Relaxed surfaces of Sr6Bi3O (Cmc21)

Miller indices refer to the conventional cell with roughly a = 12.9 Å, b = 16.1 Å, c = 7.8 Å. A slab's termination, or an adsorbate's site, needn't be the most stable one. Unless it was free, the lattice is the bulk crystal's, which may come from another functional.

A (241) slab (24 Bi, 8 O and 48 Sr atoms), relaxed in r2SCAN+rVV10 with the first 31 atoms held:
80
Lattice="12.7765 0 0 2.804 19.7902 0 0 0 27.6764" pbc="T T F"
Bi 12.076 16.06 11.738
Sr 2.641 15.59 11.94
Sr 11.73 1.343 12.02
Sr 6.571 6.664 12.028
Sr 8.11 10.31 11.987
Bi 11.488 10.208 12.195
Sr 2.289 3.846 12.281
Sr 8.913 14.899 12.448
Bi 11.603 4.835 12.633
Sr 10.947 19.114 12.739
Sr 2.017 10.091 12.77
O 7.739 8.329 13.29
O 9.81 0.918 13.379
Sr 8.849 3.087 13.738
Bi 5.518 3.919 13.749
Sr 9.98 7.63 13.79
Sr 4.663 12.692 13.89
Bi 7.989 17.822 13.887
Sr 4.604 18.288 13.913
Bi 7.848 12.484 14.644
Bi 1.106 1.569 14.831
Sr 4.446 1.099 15.034
Sr 3.563 6.642 15.113
Sr 11.181 11.963 15.121
Sr 12.72 15.609 15.08
Bi 3.321 15.507 15.288
Sr 6.899 9.145 15.374
Sr 10.719 0.408 15.541
Bi 3.436 10.134 15.726
Sr 12.753 4.623 15.832
Sr 6.626 15.39 15.863
Sr 7.947 7.382 7.644
Sr 8.165 1.812 7.804
Bi 11.203 7.432 7.863
Bi 11.291 1.646 8.59
Sr 10.395 10.496 8.65
Bi 7.102 10.33 8.82
Sr 1.777 1.431 9.046
Sr 3.7 5.014 8.953
Sr 9.857 15.671 9.012
Bi 7.01 4.612 9.216
Sr 4.016 9.633 9.305
Sr 13.324 18.333 9.338
Bi 9.7 19.11 9.449
Sr 10.405 4.663 9.473
Sr 6.442 13.528 9.746
O 3.143 3.035 10.17
O 7.901 15.33 10.295
Sr 6.97 17.524 10.621
Sr 12.747 7.438 10.711
Sr 12.707 12.973 10.721
Bi 3.736 18.418 10.691
Sr 5.345 2.149 10.765
Bi 3.302 12.516 10.801
Bi 3.219 7.193 11.538
O 12.387 13.656 16.39
O 1.635 6.264 16.527
Bi 10.192 9.209 16.854
Sr 1.871 12.897 16.867
Sr 6.322 3.844 17.046
Sr 13.456 8.413 16.955
Sr 9.369 17.867 16.971
Bi 9.703 3.412 17.092
Bi 12.532 17.869 17.66
Bi 5.73 6.959 17.876
Sr 1.73 0.887 18.141
Sr 8.108 11.817 18.079
Sr 9.042 6.523 18.251
Bi 5.211 0.898 18.377
Sr 2.911 16.9 18.437
Sr 2.595 5.644 18.595
Sr 11.827 14.568 18.582
Bi 8.227 15.218 18.829
Sr 8.519 0.921 18.94
Sr 4.502 9.997 18.907
O 4.523 18.528 18.914
O 6.12 11.56 19.149
Sr 6.52 17.996 19.793
Bi 2.197 13.856 19.947
Sr 5.441 13.547 20.016

A (131) slab (18 Bi, 6 O and 36 Sr atoms), relaxed in r2SCAN+rVV10 with the first 22 atoms held:
60
Lattice="12.7765 0 0 -1.8057 14.8178 0 0 0 27.5887" pbc="T T F"
Sr 5.37 4.679 11.626
Sr 4.303 12.068 11.831
Sr 11.73 3.436 12.714
Sr 0.053 9.608 12.781
Sr 8.143 1.311 12.996
Sr 2.289 5.83 13.492
Bi 3.238 9.248 13.475
Sr 6.571 8.639 13.833
Bi 3.38 14.626 13.848
Sr 1.8 0.258 13.972
O 9.81 2.737 13.955
Bi 11.603 6.723 14.042
Sr 8.11 12.212 14.553
Bi -1.289 12.07 14.736
Sr 8.849 4.783 14.758
Bi 5.518 5.595 14.943
Sr 2.017 11.835 15.274
O 7.739 10.003 15.415
Bi 1.106 3.07 15.51
Sr 4.446 2.568 15.61
Sr 9.98 9.215 15.757
Sr 10.719 1.786 15.963
Sr -0.048 7.52 8.017
Sr 8.102 4.959 8.602
Sr 5.187 13.755 8.679
Sr 1.724 11.592 9.093
Bi 11.299 4.706 9.255
Sr 10.479 1.398 9.485
Sr 7.975 10.43 9.497
Bi 11.38 10.064 9.67
Bi 6.968 2.169 9.835
Sr 1.845 4.287 9.769
O 3.278 13.138 9.901
Sr 3.594 7.738 10.381
Bi 6.966 7.438 10.549
Sr 4.181 0.384 10.682
Bi 0.883 1.181 10.839
Sr 10.191 7.232 11.13
O 3.167 5.507 11.287
Bi 7.472 13.26 11.294
Sr 10.805 12.887 11.369
Sr 3.65 7.896 16.88
Sr 4.689 14.059 16.899
Sr -0.147 6.019 17.162
Bi 7.878 13.871 17.525
O 1.584 7.375 17.747
Sr 6.997 10.391 17.801
Bi 9.706 4.26 18.128
Bi 3.481 11.249 18.139
Sr 11.059 12.816 18.053
Sr 6.27 4.855 18.206
Sr 1.688 1.723 18.548
Bi 5.125 1.7 18.849
Bi 10.758 9.606 18.941
O -0.182 14.33 18.919
Sr 1.21 9.015 19.222
Sr 8.441 1.524 19.407
Bi 5.845 7.77 19.46
Sr 1.822 13.611 19.679
Sr 8.983 7.118 19.875

A (312) slab (24 Bi, 8 O and 48 Sr atoms), relaxed in r2SCAN+rVV10 with the first 30 atoms held:
80
Lattice="12.7765 0 0 1.1069 21.7954 0 0 0 26.6887" pbc="T T F"
Sr 8.538 11.216 11.607
Sr 4.916 18.782 11.96
Sr 12.567 3.659 12.157
Bi 7.591 8.023 12.219
Sr 2.32 12.75 12.195
O 5.824 20.988 12.22
Bi 11.868 11.3 12.435
Sr 2.798 0.592 12.487
Bi 3.123 4.193 12.62
Sr 11.188 19.365 12.588
Sr 6.308 4.965 12.74
Sr 10.977 8.05 12.685
Sr 7.203 15.445 12.837
Bi 10.508 16.03 12.888
Sr 1.109 16.248 12.965
Bi 1.753 19.62 13.032
Bi 5.784 12.513 13.217
Sr 9.158 2.019 13.317
Sr 4.633 9.31 13.371
O 11.398 2.595 13.955
Sr 6.786 20.879 14.416
Sr 2.058 6.65 14.768
Sr 12.239 0.618 15.003
O 2.966 8.856 15.028
Sr 10.815 13.323 14.965
Bi 5.84 17.687 15.027
Bi 10.117 20.964 15.243
Sr 1.046 10.255 15.295
Sr 8.33 7.234 15.397
Bi 1.371 13.857 15.429
Sr 0.663 4.37 7.998
O 2.736 4.898 8.658
Sr 10.187 1.473 9.007
Sr 6.46 9.159 9.249
Sr 2.643 15.786 9.446
Sr 3.908 3.152 9.453
Bi 10.405 20.175 9.535
Sr 9.17 17.125 9.636
Bi 0.781 1.441 9.666
Sr 9.041 5.645 9.713
Sr 12.971 9.835 9.665
O 7.281 11.18 9.712
Sr 5.699 12.782 9.785
Sr 1.046 20.011 9.761
Bi 5.942 16.293 9.869
Sr 2.775 6.635 10.149
Bi 12.185 6.591 10.094
Bi 3.384 10.072 10.2
Bi 7.393 2.811 10.434
Sr 12.041 14.118 10.493
Sr 7.461 21.435 10.559
O 1.459 14.734 11.162
Sr 9.236 17.721 15.513
Sr 4.339 3.283 15.632
Sr 4.527 14.642 15.553
Bi 7.64 3.985 15.696
Bi 11.681 7.309 15.748
Sr 11.092 3.988 15.906
Bi 2.94 0.43 15.963
Sr 7.264 11.654 16.185
Sr 2.854 19.105 16.18
O 9.568 12.238 16.773
Sr 3.825 8.836 17.34
O 13.685 18.569 17.29
Sr 10.414 10.111 17.518
Sr 13.115 16.392 17.5
Sr 8.219 1.38 17.647
Bi 3.038 5.412 17.853
Bi 7.156 8.813 17.949
Sr 11.997 19.883 18.016
Bi 11.419 1.588 18.263
Sr 6.563 16.874 18.327
Sr 1.789 2.245 18.442
Bi 5.838 13.674 18.45
Sr 6.325 5.595 18.467
Sr 2.598 12.945 18.574
Sr 9.193 13.707 18.61
Bi 9.973 16.912 18.567
Sr 13.102 7.004 18.72
Bi 0.87 10.196 18.689
